Relaxed surfaces of K2NbTaO6 (P4mm)

Miller indices refer to the conventional cell with roughly a = 4.0 Å, c = 8.1 Å. A slab's termination, or an adsorbate's site, needn't be the most stable one. Unless it was free, the lattice is the bulk crystal's, which may come from another functional.

A (001) slab (4 K, 2 Nb, 12 O and 2 Ta atoms), relaxed in r2SCAN with the first 10 atoms held:
20
Lattice="3.9824 0 0 0 3.9824 0 0 0 29.796" pbc="T T F"
O 1.991 0 11.817
O 0 1.991 11.817
Ta 1.991 1.991 11.946
O 1.991 1.991 13.83
K 0 0 13.924
O 1.991 0 15.872
O 0 1.991 15.872
Nb 1.991 1.991 15.997
O 1.991 1.991 17.88
K 0 0 17.959
O 1.991 0 7.629
O 0 1.991 7.629
Nb 1.991 1.991 7.888
O 1.991 1.991 9.704
K 0 0 9.829
O 1.991 0 19.957
O 0 1.991 19.957
Ta 1.991 1.991 20.158
O 1.991 1.991 21.98
K 0 0 22.156

A (110) slab (8 K, 4 Nb, 24 O and 4 Ta atoms), relaxed in r2SCAN:
40
Lattice="5.6319 0 0 0 8.0915 0 0 0 26.8239" pbc="T T F"
O 1.216 1.962 7.911
O 1.226 6.008 7.921
K 2.808 4.026 8.613
K 2.806 8.05 8.632
Nb 0.174 2.027 9.341
O 5.499 3.995 9.277
O 5.497 8.026 9.283
Ta 0.165 6.068 9.363
O 3.95 1.964 10.33
O 3.971 5.997 10.349
O 1.289 1.98 10.793
O 1.307 6.023 10.804
Nb 3.016 2.089 11.955
O 2.872 3.983 12.003
Ta 2.99 6.128 11.977
O 2.877 8.021 12.005
K 0.127 0.005 12.091
K 0.129 4.034 12.09
O 4.368 1.978 13.265
O 4.389 6.014 13.282
O 1.573 6.014 13.542
O 1.552 1.978 13.559
K 2.943 0.005 14.733
K 2.945 4.034 14.734
O 0.056 3.983 14.82
Ta 0.174 6.128 14.847
O 0.061 8.021 14.819
Nb 0.2 2.089 14.869
O 4.105 1.98 16.031
O 4.123 6.023 16.02
O 1.134 1.964 16.494
O 1.155 5.997 16.475
Nb 2.99 2.027 17.483
O 2.683 3.995 17.546
Ta 2.981 6.068 17.461
O 2.681 8.026 17.54
K 5.624 4.026 18.21
K 5.622 8.05 18.192
O 4.032 1.962 18.913
O 4.042 6.008 18.902

A (001) slab (4 K, 2 Nb, 12 O and 2 Ta atoms), relaxed in r2SCAN with the first 10 atoms held:
20
Lattice="3.9824 0 0 0 3.9824 0 0 0 29.7931" pbc="T T F"
O 1.991 0 11.834
O 0 1.991 11.834
Nb 1.991 1.991 11.96
O 1.991 1.991 13.843
K 0 0 13.922
O 1.991 0 15.872
O 0 1.991 15.872
Ta 1.991 1.991 16
O 1.991 1.991 17.884
K 0 0 17.979
O 1.991 0 7.607
O 0 1.991 7.607
Ta 1.991 1.991 7.868
O 1.991 1.991 9.679
K 0 0 9.859
O 1.991 0 19.984
O 0 1.991 19.984
Nb 1.991 1.991 20.182
O 1.991 1.991 21.997
K 0 0 22.14

A (210) slab (12 K, 6 Nb, 36 O and 6 Ta atoms), relaxed in r2SCAN with the first 24 atoms held:
60
Lattice="8.0915 0 0 0 8.9049 0 0 0 26.2458" pbc="T T F"
O 1.958 2.671 11.342
O 5.995 2.671 11.342
K 0.011 7.124 11.342
K 4.045 7.124 11.342
Nb 2.084 0.89 12.232
O 3.966 0.89 12.232
Ta 6.124 0.89 12.232
O 8.008 0.89 12.232
O 1.958 5.343 12.232
O 5.995 5.343 12.232
K 0.011 3.562 13.123
K 4.045 3.562 13.123
O 1.958 8.014 13.123
O 5.995 8.014 13.123
O 1.958 1.781 14.013
O 5.995 1.781 14.013
Nb 2.084 6.233 14.013
O 3.966 6.233 14.013
Ta 6.124 6.233 14.013
O 8.008 6.233 14.013
K 0.011 0 14.904
K 4.045 0 14.904
O 1.958 4.452 14.904
O 5.995 4.452 14.904
O 5.091 8.176 7.513
O 2.57 8.833 7.476
K 4.084 5.214 7.641
K 8.088 2.368 8.061
O 7.964 8.28 8.243
O 5.915 3.542 8.683
O 2.118 3.563 8.665
Ta 6.206 7.904 8.841
Nb 1.711 8.023 8.755
K 4.006 1.751 9.09
O 2.167 6.284 9.209
O 5.961 6.199 9.464
O 5.859 0.07 10.345
Nb 2.08 4.3 10.315
Ta 6.125 4.295 10.342
O 8.044 4.492 10.35
O 1.998 0.04 10.355
O 3.983 4.496 10.453
O 7.996 2.609 15.799
O 3.945 2.642 15.901
Nb 2.034 2.817 15.93
Ta 6.083 2.831 15.909
O 1.923 7.088 15.886
O 6.155 7.059 15.918
O 5.975 0.93 16.786
O 1.798 0.838 17.026
K 8.076 5.372 17.115
Ta 5.817 8.13 17.426
Nb 2.243 8 17.487
O 1.818 3.553 17.568
O 6.126 3.592 17.575
O 4.069 7.705 18.033
K 3.961 4.733 18.205
K 7.982 1.894 18.605
O 6.96 7.94 18.745
O 1.36 7.199 18.753

A (101) slab (12 K, 6 Nb, 36 O and 6 Ta atoms), relaxed in r2SCAN with the first 24 atoms held:
60
Lattice="7.9648 0 0 0 9.0184 0 0 0 26.319" pbc="T T F"
O 1.991 0.921 11.353
O 5.974 0.921 11.353
K 0 5.511 11.393
K 3.982 5.511 11.393
O 0 2.741 12.249
O 3.982 2.741 12.249
Ta 1.991 2.857 12.306
Ta 5.974 2.857 12.306
O 1.991 7.258 12.253
O 5.974 7.258 12.253
O 1.991 4.547 13.138
O 5.974 4.547 13.138
K 0 0.112 13.174
K 3.982 0.112 13.174
O 1.991 1.862 14.035
O 5.974 1.862 14.035
O 0 6.379 14.039
O 3.982 6.379 14.039
Nb 1.991 6.492 14.095
Nb 5.974 6.492 14.095
O 1.991 8.181 14.926
O 5.974 8.181 14.926
K 0 3.752 14.966
K 3.982 3.752 14.966
O 1.462 3.452 7.554
O 6.998 4.519 7.578
K 7.875 7.38 7.649
K 3.853 1.308 7.826
O 4.08 4.291 8.233
O 1.854 0.035 8.65
O 6.01 0.096 8.657
Ta 2.252 4.461 8.77
Ta 5.824 4.699 8.875
O 1.739 6.203 9.106
K 7.954 1.862 9.192
O 5.971 6.401 9.486
Nb 1.936 8.379 10.319
Nb 5.895 8.392 10.316
O 1.992 3.63 10.435
O 6.125 3.616 10.396
O 3.94 8.078 10.383
O 7.949 8.106 10.438
O 3.963 1.048 15.786
Ta 1.976 0.881 15.903
Ta 5.947 0.92 15.937
O 7.935 1.005 15.888
O 5.97 5.531 15.958
O 2.159 5.587 16.076
O 1.964 2.761 16.755
O 5.797 2.806 16.965
K 4.012 7.31 17.143
Nb 1.803 4.42 17.518
Nb 6.203 4.56 17.522
O 2.102 0.094 17.556
O 5.827 0.107 17.567
K 7.931 7.765 17.824
O 0.035 4.838 18.116
K 3.907 1.703 18.68
O 5.255 5.358 18.738
O 2.864 4.44 18.896
